Relaxed surfaces of Ag2SnZnS4 (I-4)

Miller indices refer to the conventional cell with roughly a = 5.8 Å, c = 10.8 Å. A slab's termination, or an adsorbate's site, needn't be the most stable one. Unless it was free, the lattice is the bulk crystal's, which may come from another functional.

A (101) slab (6 Ag, 12 S, 3 Sn and 3 Zn atoms), relaxed in r2SCAN+rVV10 with the first 10 atoms held:
24
Lattice="5.7935 0 0 -2.8967 6.1206 0 0 0 28.9651" pbc="T T F"
S 1.482 5.357 11.558
Ag 2.897 3.379 12.304
S 1.303 1.484 12.892
Ag 0 5.753 13.579
S -1.482 3.849 14.365
Sn 0 2.008 14.855
S 4.49 0.082 15.503
Zn 2.897 4.383 16.131
S 1.482 2.616 16.662
Ag 2.897 0.637 17.407
S 0.944 4.154 7.551
Ag 2.755 5.571 8.053
Ag 2.628 2.806 8.809
S 1.515 0.566 9.286
Sn 0.045 4.746 9.72
S -1.286 2.828 10.371
Zn 0.01 0.998 11.074
S -1.603 4.88 17.955
Ag 0.161 3.263 18.814
S 4.468 1.229 19.294
Sn 2.956 5.449 20.004
Zn 2.637 1.614 20.575
S 1.618 3.622 20.782
S -1.284 6.067 21.651

A (100) slab (8 Ag, 16 S, 4 Sn and 4 Zn atoms), relaxed in r2SCAN+rVV10:
32
Lattice="5.7935 0 0 0 10.7834 0 0 0 26.0536" pbc="T T F"
S 1.155 3.827 7.037
S 4.328 6.781 7.307
Sn 0.017 5.295 8.423
Ag 2.789 3.51 8.71
Zn 3.108 7.398 9.002
Ag 0.058 10.657 9.762
S 1.222 6.815 9.997
S 3.907 9.367 10.03
S 4.596 4.047 10.197
S 1.659 1.527 10.261
Ag 2.814 5.417 11.328
Zn 0.047 2.658 11.542
Ag 5.623 8.252 11.602
Sn 2.884 0.021 11.716
S 4.497 1.346 12.938
S 1.376 3.995 12.948
S 4.193 6.737 13.116
S 1.521 9.387 13.105
Sn 0.013 5.413 14.338
Ag 3.067 2.86 14.451
Zn 2.849 8.05 14.511
Ag 0.082 0.025 14.726
S 1.238 6.919 15.792
S 4.094 9.439 15.856
S 4.783 3.975 16.023
S 1.674 1.423 16.056
Ag 2.839 5.265 16.291
Zn 5.582 2.006 17.052
Ag 0.107 8.902 17.343
Sn 2.88 10.686 17.63
S 4.363 1.389 18.746
S 1.742 9.218 19.017

A (101) slab (12 Ag, 24 S, 6 Sn and 6 Zn atoms), relaxed in r2SCAN+rVV10 with the first 22 atoms held:
48
Lattice="6.7715 0 0 -1.8147 10.4732 0 0 0 29.7107" pbc="T T F"
S -0.084 1.605 11.558
S 2.394 6.842 11.558
Ag 4.293 1.173 12.304
Ag 0 6.41 12.304
S 3.262 3.424 12.892
S -1.031 8.66 12.892
Ag 0.907 2.775 13.579
Ag 3.386 8.012 13.579
S -0.18 4.929 14.365
S 2.298 10.166 14.365
Sn 4.293 4.378 14.855
Sn 0 9.614 14.855
S 0.632 1.143 15.503
S 3.11 6.38 15.503
Zn 5.2 0.744 16.131
Zn 0.907 5.98 16.131
S 4.209 2.778 16.662
S -0.084 8.015 16.662
Ag 1.815 2.346 17.407
Ag 4.293 7.583 17.407
S 0.784 4.596 17.996
S 3.262 9.833 17.996
S 1.521 7.599 7.609
S 5.684 2.562 7.665
Ag 6.178 0.323 8.177
Ag -0.299 6.704 8.88
Ag 3.697 1.781 9.004
S 2.244 3.831 9.154
S 4.807 8.775 9.307
Sn 2.41 8.333 9.617
Sn 0.001 3.211 9.696
S 5.538 5.149 10.499
S 1.297 10.366 10.459
Zn 3.272 4.803 10.937
Zn -0.941 10.047 10.961
Ag 5.251 3.81 18.695
Ag 1.028 8.877 18.731
S 1.778 0.693 19.358
S 4.04 6.008 19.425
Sn 6.181 0.48 19.847
Sn 1.755 5.376 20.027
Zn 2.853 2.233 20.608
Zn 4.998 7.561 20.672
S 5.1 2.389 20.795
S 0.498 7.334 20.788
Ag 2.236 8.789 21.394
S 1.756 3.802 21.769
S 4.466 9.436 21.795

A (213) slab (10 Ag, 20 S, 5 Sn and 5 Zn atoms), relaxed in r2SCAN+rVV10 with the first 15 atoms held:
40
Lattice="6.7715 0 0 2.4784 12.7153 0 0 0 24.7479" pbc="T T F"
S 3.11 1.257 10.506
Sn 6.771 11.879 10.717
S 6.687 3.22 10.911
Zn 0.907 1.143 11.242
S 3.262 5.42 11.404
Ag 4.293 3.123 11.768
S 6.592 7.391 12.148
Ag 7.679 5.103 12.293
S 3.11 9.176 12.608
Sn 4.293 7.082 12.819
S 6.687 11.139 13.013
Zn 7.679 9.062 13.344
S 0.784 0.624 13.505
Ag 4.293 11.042 13.87
S 4.113 2.594 14.25
S 5.824 2.757 7.034
S 2.385 4.52 7.947
Ag 6.26 0.865 8.356
Ag 3.821 2.559 8.525
S 5.711 6.311 8.539
Sn 6.877 4.213 8.643
S 2.55 8.253 8.819
Zn 3.437 6.208 9.138
S 5.894 10.273 9.187
Ag 7.095 8.036 9.674
S 2.367 12.07 10.134
Ag 3.768 9.791 10.28
Ag 5.237 0.227 14.525
S 7.444 4.379 14.763
Zn 5.214 4.387 14.908
Sn 1.802 2.238 15.004
S 4.309 6.431 15.188
Ag 1.819 6.418 15.373
S 7.689 8.652 15.616
Ag 5.272 8.681 15.888
S 3.977 10.627 16.386
Zn 5.267 12.4 16.949
S 7.491 12.444 16.954
S 1.7 1.637 17.257
Sn 8.483 10.235 17.459

A (213) slab (10 Ag, 20 S, 5 Sn and 5 Zn atoms), relaxed in r2SCAN+rVV10 with the first 15 atoms held:
40
Lattice="6.7715 0 0 2.4784 12.7153 0 0 0 24.7479" pbc="T T F"
S 3.11 1.257 10.506
Sn 6.771 11.879 10.717
S 6.687 3.22 10.911
Zn 0.907 1.143 11.242
S 3.262 5.42 11.404
Ag 4.293 3.123 11.768
S 6.592 7.391 12.148
Ag 7.679 5.103 12.293
S 3.11 9.176 12.608
Sn 4.293 7.082 12.819
S 6.687 11.139 13.013
Zn 7.679 9.062 13.344
S 0.784 0.624 13.505
Ag 4.293 11.042 13.87
S 4.113 2.594 14.25
S 5.803 2.73 7.025
S 2.356 4.484 7.938
Ag 6.251 0.847 8.353
Ag 3.804 2.534 8.509
S 5.672 6.289 8.519
Sn 6.846 4.196 8.633
S 2.479 8.203 8.785
Zn 3.401 6.177 9.129
S 5.868 10.292 9.188
Ag 7.01 8.065 9.647
S 2.37 12.062 10.138
Ag 3.695 9.759 10.199
Ag 5.235 0.222 14.525
S 7.444 4.382 14.763
Zn 5.213 4.388 14.909
Sn 1.801 2.239 15.003
S 4.306 6.431 15.187
Ag 1.814 6.425 15.373
S 7.685 8.658 15.617
Ag 5.267 8.686 15.882
S 3.976 10.63 16.397
Zn 5.266 12.403 16.953
S 7.492 12.451 16.953
S 1.698 1.641 17.257
Sn 8.477 10.238 17.466

A (211) slab (10 Ag, 20 S, 5 Sn and 5 Zn atoms), relaxed in r2SCAN+rVV10 with the first 15 atoms held:
40
Lattice="6.7715 0 0 -0.6636 10.6085 0 0 0 26.7634" pbc="T T F"
S 5.476 2.932 11.192
Sn 6.108 9.027 11.609
S 3.809 9.649 12.006
Ag 5.2 5.227 12.238
S 2.845 6.065 12.675
Ag 4.293 1.427 12.868
S 1.899 2.262 13.081
Zn 2.722 8.236 13.498
S 0.52 8.949 13.711
Sn 1.815 4.436 14.128
S 6.288 5.058 14.525
Ag 0.907 0.636 14.758
S 5.324 1.474 15.194
Ag 6.108 7.445 15.387
S 3.714 8.28 15.6
S 5.291 4.735 7.658
S 4.18 0.922 7.801
Ag 0.845 5.511 8.069
S 2.555 7.472 8.244
Ag 6.193 0.255 8.79
Zn 4.446 6.501 8.82
Sn 4.312 2.975 9.027
S 2.066 3.701 9.533
Ag 2.913 9.653 9.497
S 1.24 0.016 10.272
Ag 1.966 6.486 10.444
S 6.077 6.892 10.502
Zn 0.927 2.294 10.926
Zn 5.224 3.603 16.018
S 3.035 4.435 16.227
Sn 3.682 10.457 16.69
S 2.037 0.49 17.11
Ag 1.421 2.897 17.332
Ag 3.142 6.673 17.535
S 0.627 7.363 17.674
Zn -0.048 9.513 17.907
S 6.017 3.601 18.233
Sn 5.692 5.928 18.59
S 4.842 10.325 18.742
S 3.956 6.658 19.881
